Relaxed point defects in Hf7ZrO16 (P-1)

Each is one defect in a periodic cell, named by the atoms that it adds and removes. Nearby atoms may have rearranged, and its site needn't be the most stable one. Unless it was free, the lattice is the bulk crystal's, which may come from another functional.

Ta in place of one Hf atom (Hf27O64TaZr4, atomic moments summing to 0.8 μB), loosely relaxed in HSE06:
96
Lattice="5.1109 -3.9382 -7.9499 -6.3198 -8.2262 0.003 -5.5709 4.271 -7.9427" pbc="T T T"
O -4.405 -5.341 -15.032
O -1.252 -1.213 -15.02
O -7.1 -6.066 -14.011
O -3.931 -1.944 -14.004
Hf -3.646 -4.047 -13.644
Hf -0.489 0.077 -13.635
O -2.519 -5.736 -13.032
O 0.627 -1.619 -13.023
Hf -6.613 -5.036 -12.185
Hf -3.441 -0.906 -12.185
O -5.671 -7.058 -12.012
O -2.497 -2.95 -12.029
O -4.508 -4.774 -11.811
O -1.36 -0.647 -11.802
Hf -0.414 -2.701 -11.65
Hf -3.564 -6.807 -11.643
O -6.964 -3.351 -11.07
O 1.521 -3.356 -11.055
O -1.627 -7.458 -11.047
O -3.809 0.782 -11.033
O -7.657 -6.073 -10.776
O -4.478 -1.981 -10.801
Hf -6.532 -7.788 -10.2
Hf -3.361 -3.689 -10.204
O -9.632 -4.109 -10.078
O -4.316 -8.173 -10.035
O -1.157 -4.077 -10.037
O -6.5 0.042 -10.033
O -3.067 -5.778 -9.826
O 0.074 -1.658 -9.83
Hf -0.857 -6.172 -9.665
Zr -6.206 -2.066 -9.67
Zr 2.303 -2.055 -9.676
Ta -3.044 2.03 -9.646
O 0.269 -7.878 -9.064
O -5.064 -3.781 -9.063
O 3.439 -3.776 -9.068
O -1.929 0.392 -9.042
O -5.761 -6.516 -8.805
O -2.595 -2.387 -8.823
Hf -3.82 -7.162 -8.211
Hf -9.168 -3.087 -8.222
Hf -0.661 -3.044 -8.219
Hf -6.006 1.055 -8.206
O -8.214 -5.107 -8.072
O 0.288 -5.083 -8.066
O -2.867 -9.196 -8.042
O -5.056 -0.974 -8.033
O -1.724 -6.917 -7.853
O -7.072 -2.823 -7.83
O 1.436 -2.802 -7.835
O -3.905 1.299 -7.833
Hf -0.768 -8.962 -7.682
Hf -6.12 -4.844 -7.676
Hf 2.384 -4.837 -7.682
Hf -2.965 -0.734 -7.668
O -4.182 -5.491 -7.077
O -1.018 -1.368 -7.093
O -4.867 -8.238 -6.829
O -10.212 -4.123 -6.812
O -1.712 -4.105 -6.832
O -7.052 -0.022 -6.829
Hf -3.738 -9.938 -6.23
Zr -9.082 -5.836 -6.22
Zr -0.577 -5.827 -6.224
Hf -5.928 -1.722 -6.223
O -6.863 -6.222 -6.06
O -3.712 -2.112 -6.064
O -0.275 -7.939 -5.865
O -5.625 -3.812 -5.851
O 2.874 -3.805 -5.858
O -2.464 0.281 -5.844
Hf -3.418 -4.202 -5.691
Hf -0.252 -0.091 -5.695
O -2.296 -5.898 -5.089
O 0.87 -1.789 -5.097
O -2.965 -8.648 -4.856
O -8.309 -4.538 -4.824
O 0.199 -4.522 -4.83
O -5.155 -0.435 -4.841
Hf -6.371 -5.187 -4.241
Hf -3.218 -1.084 -4.242
O -5.43 -7.233 -4.084
O -2.273 -3.116 -4.08
O -4.282 -4.937 -3.865
O -1.115 -0.831 -3.861
Hf -3.342 -6.986 -3.707
Hf -0.177 -2.855 -3.703
O -7.408 -6.274 -2.859
O -4.262 -2.159 -2.855
Hf -6.289 -7.977 -2.258
Hf -3.14 -3.859 -2.253
O -2.855 -5.956 -1.886
O 0.341 -1.839 -1.88
O -5.52 -6.701 -0.874
O -2.368 -2.568 -0.866

Ta in place of one Hf atom (Hf27O64TaZr4, charge -1, atomic moments summing to 1.5 μB), loosely relaxed in HSE06:
96
Lattice="5.1109 -3.9382 -7.9499 -6.3198 -8.2262 0.003 -5.5709 4.271 -7.9427" pbc="T T T"
O -4.405 -5.333 -15.031
O -1.256 -1.218 -15.008
O -7.101 -6.064 -14.01
O -3.934 -1.95 -14.016
Hf -3.642 -4.042 -13.647
Hf -0.487 0.074 -13.633
O -2.514 -5.737 -13.031
O 0.637 -1.61 -13.005
Hf -6.621 -5.04 -12.179
Hf -3.45 -0.892 -12.18
O -5.665 -7.065 -12.016
O -2.491 -2.96 -12.03
O -4.509 -4.781 -11.817
O -1.358 -0.658 -11.807
Hf -0.409 -2.703 -11.654
Hf -3.567 -6.811 -11.647
O -6.977 -3.36 -11.059
O 1.528 -3.365 -11.052
O -3.833 0.72 -11.053
O -1.626 -7.461 -11.045
O -7.657 -6.094 -10.805
O -4.492 -2.016 -10.824
Hf -6.557 -7.786 -10.196
Hf -3.363 -3.693 -10.209
O -9.653 -4.024 -10.08
O -4.319 -8.175 -10.035
O -1.155 -4.084 -10.041
O -6.495 0.04 -10.036
O -3.068 -5.781 -9.829
O 0.075 -1.667 -9.834
Hf -0.853 -6.175 -9.666
Zr -6.203 -2.062 -9.675
Zr 2.303 -2.059 -9.674
Ta -3.057 2.06 -9.603
O 0.273 -7.873 -9.064
O -5.063 -3.783 -9.064
O 3.441 -3.771 -9.06
O -1.926 0.348 -9.047
O -5.764 -6.51 -8.805
O -2.6 -2.401 -8.827
Hf -3.826 -7.161 -8.213
Hf -9.171 -3.086 -8.232
Hf -0.663 -3.047 -8.223
Hf -5.974 1.059 -8.219
O -8.189 -5.058 -8.056
O 0.287 -5.082 -8.072
O -2.868 -9.193 -8.043
O -5.052 -0.988 -8.046
O -1.729 -6.917 -7.858
O -7.063 -2.802 -7.83
O 1.432 -2.802 -7.837
Hf -0.767 -8.957 -7.679
Hf -6.119 -4.833 -7.675
Hf 2.388 -4.841 -7.681
Hf -2.963 -0.728 -7.679
O -3.928 1.285 -7.73
O -4.178 -5.492 -7.072
O -1.019 -1.377 -7.091
O -4.871 -8.237 -6.838
O -10.214 -4.116 -6.806
O -1.719 -4.112 -6.842
O -7.046 -0.022 -6.831
Hf -3.736 -9.937 -6.232
Zr -9.086 -5.838 -6.239
Zr -0.576 -5.828 -6.227
Hf -5.923 -1.715 -6.229
O -6.863 -6.222 -6.069
O -3.711 -2.117 -6.062
O -0.279 -7.934 -5.863
O 2.875 -3.801 -5.864
O -5.625 -3.81 -5.849
O -2.447 0.272 -5.836
Hf -3.413 -4.202 -5.686
Hf -0.251 -0.095 -5.694
O -2.291 -5.892 -5.085
O 0.874 -1.791 -5.114
O -2.966 -8.637 -4.868
O -8.306 -4.537 -4.822
O 0.187 -4.527 -4.85
O -5.146 -0.434 -4.844
Hf -6.376 -5.19 -4.245
Hf -3.203 -1.089 -4.247
O -5.436 -7.229 -4.102
O -2.263 -3.113 -4.08
O -4.287 -4.936 -3.863
O -1.101 -0.828 -3.859
Hf -3.351 -6.985 -3.703
Hf -0.13 -2.854 -3.689
O -7.407 -6.274 -2.859
O -4.261 -2.159 -2.861
Hf -6.28 -7.981 -2.257
Hf -3.125 -3.85 -2.254
O -2.845 -5.936 -1.887
O 0.287 -1.829 -1.837
O -5.54 -6.689 -0.858
O -2.371 -2.569 -0.862

Te in place of one Zr atom (Hf28O64TeZr3, charge +2), loosely relaxed in r2SCAN:
96
Lattice="5.1109 -3.9382 -7.9499 -6.3198 -8.2262 0.003 -5.5709 4.271 -7.9427" pbc="T T T"
O -4.45 -5.313 -14.965
O -1.244 -1.227 -15.001
O -7.075 -6.012 -14.007
O -3.927 -1.94 -14.004
Hf -3.604 -4.031 -13.626
Hf -0.468 0.096 -13.63
O -2.5 -5.728 -13.011
O 0.639 -1.615 -13.019
Hf -6.626 -5.043 -12.154
Hf -3.399 -0.935 -12.185
O -5.669 -7.07 -12.025
O -2.479 -2.971 -12.023
O -4.532 -4.769 -11.827
O -1.351 -0.668 -11.802
Hf -3.576 -6.813 -11.656
Hf -0.396 -2.714 -11.659
O -3.852 0.733 -11.094
O -1.625 -7.479 -11.044
O -6.983 -3.365 -11.049
O 1.535 -3.367 -11.049
O -7.666 -6.111 -10.813
O -4.466 -1.994 -10.812
Hf -6.534 -7.816 -10.201
Hf -3.37 -3.707 -10.19
O -6.498 0.048 -10.056
O -4.329 -8.173 -10.044
O -9.652 -4.081 -10.05
O -1.114 -4.101 -10.016
O -3.065 -5.796 -9.819
O 0.069 -1.677 -9.814
Hf -0.861 -6.186 -9.712
Zr -6.194 -2.059 -9.667
Zr 2.313 -2.046 -9.684
Hf -3.056 2.031 -9.68
O 0.253 -7.86 -9.061
O -5.07 -3.794 -9.058
O -1.935 0.324 -9.085
O 3.471 -3.758 -9.043
O -5.773 -6.519 -8.807
O -2.6 -2.441 -8.788
Hf -3.86 -7.139 -8.206
Hf -9.157 -3.053 -8.201
Hf -0.64 -3.003 -8.237
Hf -5.994 1.051 -8.214
O -2.849 -9.135 -8.05
O -8.221 -5.091 -8.087
O -5.054 -0.979 -8.045
O 0.27 -5.145 -7.924
O -3.914 1.301 -7.862
O -7.075 -2.809 -7.809
O 1.441 -2.831 -7.842
Hf -0.767 -8.967 -7.699
O -1.696 -6.812 -7.735
Hf -6.138 -4.842 -7.675
Hf 2.444 -4.829 -7.667
Hf -2.97 -0.736 -7.687
O -4.179 -5.484 -7.055
O -1.026 -1.394 -7.079
O -4.883 -8.251 -6.846
O -1.671 -4.184 -6.802
O -10.223 -4.113 -6.84
O -7.05 -0.022 -6.837
Te -0.66 -5.802 -6.261
Hf -3.737 -9.929 -6.228
Zr -9.082 -5.843 -6.226
Hf -5.924 -1.724 -6.225
O -6.856 -6.231 -6.073
O -3.707 -2.131 -6.078
O -0.282 -7.745 -5.866
O -2.464 0.268 -5.857
O -5.63 -3.811 -5.835
O 2.901 -3.791 -5.846
Hf -3.468 -4.167 -5.677
Hf -0.252 -0.094 -5.695
O -2.216 -5.903 -5.113
O 0.864 -1.824 -5.109
O -2.978 -8.639 -4.851
O 0.145 -4.631 -4.932
O -5.141 -0.433 -4.856
O -8.3 -4.531 -4.844
Hf -6.372 -5.204 -4.254
Hf -3.209 -1.078 -4.251
O -5.423 -7.249 -4.095
O -2.279 -3.127 -4.095
O -4.24 -4.975 -3.901
O -1.115 -0.841 -3.86
Hf -3.35 -7.016 -3.676
Hf -0.201 -2.846 -3.707
O -7.408 -6.28 -2.88
O -4.266 -2.154 -2.858
Hf -6.286 -7.974 -2.259
Hf -3.13 -3.854 -2.243
O -2.861 -5.94 -1.867
O 0.32 -1.839 -1.904
O -5.516 -6.657 -0.889
O -2.37 -2.558 -0.871

Te in place of one Zr atom (Hf28O64TeZr3), loosely relaxed in r2SCAN:
96
Lattice="5.1109 -3.9382 -7.9499 -6.3198 -8.2262 0.003 -5.5709 4.271 -7.9427" pbc="T T T"
O -4.371 -5.33 -15.066
O -1.233 -1.21 -15.035
O -7.122 -6.089 -14.023
O -3.793 -1.954 -14.01
Hf -0.49 0.077 -13.651
Hf -3.657 -4.032 -13.641
O -2.52 -5.734 -13.032
O 0.634 -1.625 -13.025
Hf -6.588 -5.041 -12.207
Hf -3.415 -0.928 -12.203
O -5.658 -7.066 -12.038
O -2.492 -2.966 -12.019
O -4.5 -4.783 -11.778
O -1.354 -0.666 -11.811
Hf -0.421 -2.713 -11.663
Hf -3.567 -6.8 -11.644
O -6.983 -3.381 -11.056
O -3.829 0.747 -11.053
O -1.636 -7.466 -11.045
O 1.511 -3.371 -11.044
O -7.674 -6.122 -10.823
O -4.49 -1.997 -10.833
Hf -6.536 -7.796 -10.211
Hf -3.369 -3.705 -10.205
O -9.658 -4.096 -10.056
O -1.174 -4.079 -10.065
O -6.504 0.048 -10.05
O -4.33 -8.175 -10.042
O -3.075 -5.778 -9.817
O 0.062 -1.673 -9.821
Hf -0.865 -6.169 -9.663
Zr -6.205 -2.064 -9.681
Zr 2.296 -2.053 -9.661
Hf -3.044 2.032 -9.679
O 0.273 -7.861 -9.051
O -1.915 0.33 -9.064
O -5.065 -3.782 -9.049
O 3.431 -3.774 -9.049
O -5.775 -6.505 -8.824
O -2.605 -2.415 -8.808
Hf -0.64 -3.025 -8.263
Hf -3.838 -7.167 -8.214
O 0.299 -5.011 -8.157
Hf -9.161 -3.057 -8.216
Hf -6.006 1.056 -8.211
O -8.213 -5.099 -8.08
O -5.052 -0.98 -8.054
O -2.88 -9.206 -8.04
O -1.771 -6.949 -7.886
O -3.911 1.296 -7.856
O -7.071 -2.818 -7.827
O 1.429 -2.777 -7.805
Hf -0.773 -8.949 -7.672
Hf -6.13 -4.845 -7.683
Hf 2.365 -4.85 -7.666
Hf -2.967 -0.738 -7.683
O -4.182 -5.49 -7.051
O -1.024 -1.393 -7.073
O -4.884 -8.237 -6.835
O -10.218 -4.12 -6.839
O -1.725 -4.113 -6.812
O -7.055 -0.027 -6.849
Hf -3.742 -9.949 -6.227
Zr -9.083 -5.843 -6.224
Te -0.714 -5.709 -6.169
Hf -5.942 -1.711 -6.238
O -6.86 -6.229 -6.066
O -3.729 -2.117 -6.074
O -2.47 0.271 -5.852
O -0.25 -8.081 -5.829
O -5.648 -3.807 -5.842
O 2.867 -3.806 -5.845
Hf -3.509 -4.159 -5.659
Hf -0.257 -0.097 -5.694
O 0.873 -1.78 -5.068
O -2.322 -5.83 -5.019
O -2.967 -8.629 -4.87
O 0.182 -4.503 -4.86
O -5.158 -0.424 -4.864
O -8.315 -4.531 -4.839
Hf -6.395 -5.193 -4.234
Hf -3.227 -1.081 -4.242
O -5.44 -7.241 -4.08
O -2.282 -3.114 -4.093
O -4.314 -4.936 -3.862
O -1.135 -0.826 -3.853
Hf -3.37 -7.022 -3.679
Hf -0.193 -2.831 -3.684
O -7.428 -6.277 -2.867
O -4.287 -2.175 -2.891
Hf -6.309 -7.972 -2.24
Hf -3.151 -3.855 -2.249
O -2.862 -5.95 -1.893
O 0.315 -1.826 -1.879
O -5.53 -6.678 -0.883
O -2.372 -2.559 -0.887

Te in place of one Zr atom (Hf28O64TeZr3, charge +1, atomic moments summing to 0.9 μB), loosely relaxed in r2SCAN:
96
Lattice="5.1109 -3.9382 -7.9499 -6.3198 -8.2262 0.003 -5.5709 4.271 -7.9427" pbc="T T T"
O -4.411 -5.329 -15.004
O -1.233 -1.218 -15.018
O -7.09 -6.049 -14.014
O -3.838 -1.95 -14.007
Hf -3.623 -4.029 -13.632
Hf -0.476 0.087 -13.64
O -2.503 -5.731 -13.018
O 0.64 -1.62 -13.02
Hf -6.601 -5.04 -12.181
Hf -3.406 -0.933 -12.194
O -5.659 -7.069 -12.031
O -2.48 -2.972 -12.017
O -4.511 -4.779 -11.803
O -1.348 -0.667 -11.806
Hf -0.405 -2.714 -11.659
Hf -3.567 -6.806 -11.649
O -6.979 -3.369 -11.055
O -3.832 0.742 -11.072
O -1.627 -7.475 -11.037
O 1.528 -3.37 -11.045
O -7.663 -6.113 -10.817
O -4.473 -1.996 -10.82
Hf -6.531 -7.805 -10.205
Hf -3.364 -3.706 -10.197
O -9.651 -4.089 -10.051
O -6.498 0.048 -10.052
O -4.326 -8.173 -10.041
O -1.138 -4.091 -10.04
O -3.064 -5.787 -9.817
O 0.071 -1.675 -9.817
Hf -0.859 -6.176 -9.688
Zr -6.196 -2.061 -9.673
Zr 2.309 -2.05 -9.672
Hf -3.046 2.032 -9.679
O -5.065 -3.789 -9.055
O -1.92 0.327 -9.074
O 0.265 -7.859 -9.049
O 3.454 -3.767 -9.044
O -5.771 -6.512 -8.814
O -2.597 -2.428 -8.797
Hf -3.846 -7.152 -8.208
Hf -9.155 -3.057 -8.205
Hf -0.634 -3.016 -8.249
Hf -5.996 1.056 -8.212
O -8.213 -5.095 -8.082
O -2.858 -9.168 -8.046
O 0.282 -5.072 -8.045
O -5.048 -0.979 -8.049
O -3.908 1.298 -7.858
O -1.734 -6.876 -7.799
O -7.07 -2.812 -7.817
O 1.441 -2.803 -7.824
Hf -0.767 -8.962 -7.684
Hf -6.13 -4.843 -7.678
Hf 2.409 -4.84 -7.662
Hf -2.964 -0.736 -7.686
O -4.18 -5.486 -7.054
O -1.021 -1.397 -7.074
O -4.879 -8.243 -6.84
O -1.705 -4.151 -6.812
O -10.217 -4.118 -6.839
O -7.049 -0.027 -6.844
Hf -3.735 -9.938 -6.228
Zr -9.079 -5.843 -6.225
Te -0.691 -5.762 -6.224
Hf -5.929 -1.718 -6.23
O -6.854 -6.23 -6.067
O -3.714 -2.123 -6.076
O -2.463 0.269 -5.853
O -0.269 -7.925 -5.843
O -5.637 -3.809 -5.837
O 2.892 -3.795 -5.845
Hf -3.489 -4.162 -5.666
Hf -0.251 -0.096 -5.693
O -2.278 -5.871 -5.071
O 0.874 -1.799 -5.088
O -2.969 -8.635 -4.859
O 0.177 -4.554 -4.892
O -5.144 -0.428 -4.86
O -8.303 -4.532 -4.84
Hf -6.378 -5.198 -4.242
Hf -3.214 -1.081 -4.245
O -5.428 -7.247 -4.086
O -2.277 -3.123 -4.093
O -4.273 -4.957 -3.877
O -1.121 -0.835 -3.857
Hf -3.358 -7.018 -3.675
Hf -0.191 -2.843 -3.698
O -7.414 -6.28 -2.873
O -4.273 -2.164 -2.872
Hf -6.295 -7.976 -2.248
Hf -3.137 -3.853 -2.244
O -2.859 -5.944 -1.876
O 0.322 -1.834 -1.891
O -5.518 -6.669 -0.886
O -2.368 -2.558 -0.878

Te in place of one Zr atom (Hf28O64TeZr3, charge +2), loosely relaxed in HSE06:
96
Lattice="5.1109 -3.9382 -7.9499 -6.3198 -8.2262 0.003 -5.5709 4.271 -7.9427" pbc="T T T"
O -1.16 -1.165 -15.083
O -4.437 -5.262 -14.986
O -7.032 -5.954 -13.984
O -3.556 -1.938 -13.97
Hf -3.565 -3.983 -13.633
Hf -0.451 0.102 -13.634
O 0.621 -1.63 -13.05
O -2.51 -5.728 -13.037
Hf -3.371 -0.973 -12.179
Hf -6.631 -5.046 -12.119
O -5.676 -7.075 -12.004
O -4.549 -4.757 -11.868
O -2.454 -3.013 -11.936
O -1.331 -0.687 -11.811
Hf -3.58 -6.8 -11.679
Hf -0.378 -2.721 -11.65
O -1.633 -7.458 -11.074
O -6.989 -3.33 -11.077
O 1.551 -3.348 -11.072
O -3.855 0.746 -11.14
O -7.652 -6.107 -10.788
O -4.454 -1.996 -10.794
Hf -6.53 -7.829 -10.198
Hf -3.371 -3.709 -10.167
O -6.497 0.046 -10.063
O -4.342 -8.186 -10.029
O -9.661 -4.074 -10.027
O -1.085 -4.121 -9.955
O -3.079 -5.797 -9.853
O 0.072 -1.692 -9.807
Hf -0.868 -6.198 -9.731
Zr -6.19 -2.058 -9.677
Zr 2.315 -2.071 -9.665
Hf -3.064 2.018 -9.694
O 0.219 -7.863 -9.088
O -5.103 -3.804 -9.085
O 3.449 -3.773 -9.062
O -1.957 0.31 -9.118
O -5.797 -6.534 -8.793
O -2.6 -2.448 -8.776
Hf -3.891 -7.148 -8.216
Hf -9.153 -3.04 -8.189
Hf -0.634 -2.994 -8.225
Hf -5.989 1.059 -8.226
O -8.233 -5.089 -8.077
O -5.045 -0.982 -8.055
O -2.853 -9.139 -8.03
O -3.905 1.303 -7.878
O -1.757 -6.782 -7.761
O 0.269 -5.207 -7.815
O 1.438 -2.858 -7.842
O -7.071 -2.803 -7.825
Hf -0.75 -8.971 -7.7
Hf -6.153 -4.841 -7.682
Hf -2.97 -0.732 -7.696
Hf 2.454 -4.858 -7.609
O -4.202 -5.462 -7.085
O -1.027 -1.372 -7.101
O -4.875 -8.24 -6.821
O -1.731 -4.155 -6.804
O -10.179 -4.079 -6.793
O -6.999 -0.024 -6.832
Te -0.811 -5.775 -6.293
Hf -3.727 -9.919 -6.222
Zr -9.085 -5.841 -6.229
Hf -5.925 -1.718 -6.229
O -6.872 -6.232 -6.061
O -3.728 -2.125 -6.069
O -0.2 -7.586 -5.947
O 2.965 -3.752 -5.85
O -2.47 0.265 -5.865
O -5.651 -3.816 -5.842
Hf -3.537 -4.158 -5.664
Hf -0.26 -0.101 -5.69
O -2.316 -5.917 -5.15
O 0.841 -1.848 -5.146
O 0.142 -4.747 -4.986
O -2.989 -8.655 -4.815
O -8.318 -4.557 -4.819
O -5.147 -0.452 -4.826
Hf -6.401 -5.214 -4.243
Hf -3.214 -1.081 -4.249
O -5.446 -7.263 -4.08
O -2.292 -3.145 -4.095
O -4.276 -4.981 -3.893
O -1.117 -0.863 -3.871
Hf -3.378 -7.019 -3.651
Hf -0.194 -2.864 -3.725
O -7.4 -6.275 -2.842
O -4.251 -2.146 -2.837
Hf -6.304 -7.982 -2.242
Hf -3.132 -3.843 -2.239
O -2.865 -5.933 -1.873
O 0.328 -1.853 -1.941
O -5.523 -6.673 -0.856
O -2.37 -2.581 -0.848

Te in place of one Zr atom (Hf28O64TeZr3, charge +1, atomic moments summing to 0.9 μB), loosely relaxed in HSE06:
96
Lattice="5.1109 -3.9382 -7.9499 -6.3198 -8.2262 0.003 -5.5709 4.271 -7.9427" pbc="T T T"
O -4.409 -5.32 -15.015
O -1.228 -1.205 -15.035
O -7.092 -6.046 -14.006
O -3.823 -1.944 -13.996
Hf -3.625 -4.024 -13.633
Hf -0.476 0.083 -13.637
O -2.513 -5.734 -13.031
O 0.636 -1.624 -13.036
Hf -6.6 -5.035 -12.181
Hf -3.404 -0.938 -12.193
O -5.663 -7.066 -12.024
O -2.479 -2.972 -12.005
O -4.506 -4.78 -11.808
O -1.343 -0.668 -11.811
Hf -3.565 -6.809 -11.651
Hf -0.399 -2.71 -11.661
O -1.625 -7.467 -11.052
O -6.978 -3.358 -11.062
O 1.533 -3.358 -11.057
O -3.834 0.748 -11.087
O -7.654 -6.108 -10.805
O -4.468 -1.992 -10.806
Hf -6.529 -7.803 -10.204
Hf -3.363 -3.702 -10.194
O -4.327 -8.177 -10.035
O -9.652 -4.087 -10.043
O -1.136 -4.088 -10.033
O -6.499 0.044 -10.047
O -3.062 -5.79 -9.825
O 0.077 -1.677 -9.823
Hf -0.859 -6.178 -9.689
Zr -6.193 -2.066 -9.672
Zr 2.312 -2.055 -9.672
Hf -3.045 2.028 -9.682
O 0.256 -7.863 -9.065
O -5.073 -3.79 -9.066
O 3.445 -3.769 -9.057
O -1.926 0.325 -9.086
O -5.771 -6.518 -8.802
O -2.598 -2.438 -8.784
Hf -0.633 -3.012 -8.253
Hf -3.849 -7.154 -8.209
Hf -9.158 -3.056 -8.204
Hf -6 1.055 -8.213
O -8.22 -5.095 -8.071
O -2.86 -9.166 -8.041
O 0.274 -5.07 -8.026
O -5.05 -0.978 -8.044
O -3.905 1.297 -7.864
O -1.733 -6.868 -7.805
O -7.066 -2.812 -7.826
O 1.447 -2.802 -7.833
Hf -0.762 -8.953 -7.677
Hf -6.132 -4.842 -7.681
Hf 2.408 -4.843 -7.658
Hf -2.959 -0.736 -7.687
O -4.182 -5.477 -7.067
O -1.02 -1.391 -7.084
O -4.873 -8.24 -6.827
O -1.696 -4.157 -6.801
O -10.208 -4.116 -6.824
O -7.04 -0.023 -6.832
Hf -3.735 -9.934 -6.228
Zr -9.082 -5.84 -6.224
Te -0.692 -5.767 -6.231
Hf -5.933 -1.713 -6.23
O -6.862 -6.228 -6.062
O -3.719 -2.121 -6.069
O 2.896 -3.794 -5.851
O -2.463 0.272 -5.862
O -0.265 -7.92 -5.845
O -5.639 -3.812 -5.843
Hf -3.496 -4.163 -5.668
Hf -0.253 -0.099 -5.694
O -2.283 -5.879 -5.094
O 0.865 -1.805 -5.101
O 0.166 -4.575 -4.89
O -2.972 -8.645 -4.843
O -8.308 -4.543 -4.83
O -5.144 -0.436 -4.847
Hf -6.388 -5.203 -4.241
Hf -3.214 -1.078 -4.245
O -5.432 -7.245 -4.079
O -2.283 -3.124 -4.09
O -4.272 -4.96 -3.887
O -1.117 -0.839 -3.863
Hf -3.356 -7.02 -3.672
Hf -0.189 -2.845 -3.698
O -7.41 -6.277 -2.857
O -4.264 -2.16 -2.86
Hf -6.294 -7.972 -2.246
Hf -3.134 -3.85 -2.242
O -2.854 -5.945 -1.883
O 0.326 -1.837 -1.898
O -5.521 -6.676 -0.868
O -2.368 -2.566 -0.867

Te in place of one Zr atom (Hf28O64TeZr3), relaxed in HSE06:
96
Lattice="5.1109 -3.9382 -7.9499 -6.3198 -8.2262 0.003 -5.5709 4.271 -7.9427" pbc="T T T"
O -4.366 -5.32 -15.081
O -1.231 -1.2 -15.049
O -7.129 -6.089 -14.015
O -3.784 -1.95 -13.999
O -5.816 -3.831 -13.772
Hf -0.492 0.074 -13.653
Hf -3.659 -4.034 -13.641
O -2.529 -5.74 -13.045
O 0.627 -1.63 -13.041
Hf -6.588 -5.039 -12.209
Hf -3.413 -0.933 -12.202
O -5.661 -7.064 -12.031
O -2.492 -2.966 -12.009
O -4.493 -4.785 -11.781
O -1.35 -0.667 -11.818
Hf -0.415 -2.711 -11.665
Hf -3.562 -6.8 -11.644
O -1.633 -7.457 -11.058
O -6.98 -3.367 -11.067
O 1.518 -3.357 -11.058
O -3.83 0.756 -11.069
O -7.663 -6.117 -10.809
O -4.482 -1.992 -10.818
Hf -6.534 -7.791 -10.209
Hf -3.366 -3.704 -10.204
O -9.657 -4.092 -10.05
O -1.173 -4.075 -10.061
O -4.331 -8.179 -10.034
O -6.504 0.045 -10.044
O -3.072 -5.781 -9.824
O 0.069 -1.676 -9.829
Hf -0.865 -6.171 -9.66
Zr -6.201 -2.069 -9.682
Zr 2.301 -2.059 -9.661
Hf -3.043 2.028 -9.681
O 0.265 -7.865 -9.064
O -5.074 -3.784 -9.062
O 3.421 -3.777 -9.062
O -1.923 0.325 -9.079
O -5.775 -6.514 -8.812
O -2.605 -2.426 -8.793
Hf -0.636 -3.02 -8.272
Hf -3.837 -7.168 -8.212
Hf -9.165 -3.057 -8.215
Hf -6.01 1.056 -8.211
O -8.218 -5.099 -8.07
O 0.291 -5 -8.147
O -2.883 -9.207 -8.036
O -5.055 -0.979 -8.049
O -1.77 -6.952 -7.897
O -3.909 1.294 -7.863
O -7.068 -2.818 -7.837
O 1.436 -2.772 -7.816
Hf -0.769 -8.947 -7.668
Hf 2.364 -4.851 -7.663
Hf -6.129 -4.846 -7.685
Hf -2.962 -0.738 -7.686
O -4.181 -5.479 -7.062
O -1.022 -1.387 -7.085
O -4.876 -8.232 -6.823
O -10.209 -4.117 -6.825
O -1.716 -4.114 -6.797
O -7.046 -0.022 -6.838
Hf -3.743 -9.946 -6.227
Zr -9.087 -5.838 -6.226
Te -0.723 -5.692 -6.163
Hf -5.947 -1.706 -6.238
O -6.869 -6.227 -6.059
O -3.734 -2.114 -6.068
O 2.864 -3.808 -5.851
O -2.469 0.273 -5.861
O -5.652 -3.809 -5.849
Hf -3.522 -4.156 -5.657
Hf -0.257 -0.1 -5.695
O 0.861 -1.788 -5.082
O -2.327 -5.832 -5.036
O -2.97 -8.639 -4.856
O 0.168 -4.519 -4.853
O -5.159 -0.433 -4.852
O -8.321 -4.545 -4.827
Hf -6.402 -5.196 -4.233
Hf -3.229 -1.079 -4.241
O -5.443 -7.242 -4.072
O -2.288 -3.114 -4.09
O -4.313 -4.94 -3.872
O -1.132 -0.829 -3.86
Hf -3.367 -7.024 -3.675
Hf -0.193 -2.829 -3.683
O -7.421 -6.273 -2.851
O -4.275 -2.168 -2.876
Hf -6.309 -7.968 -2.238
Hf -3.148 -3.852 -2.248
O -2.857 -5.951 -1.9
O 0.318 -1.829 -1.887
O -5.531 -6.688 -0.869
O -2.375 -2.568 -0.873
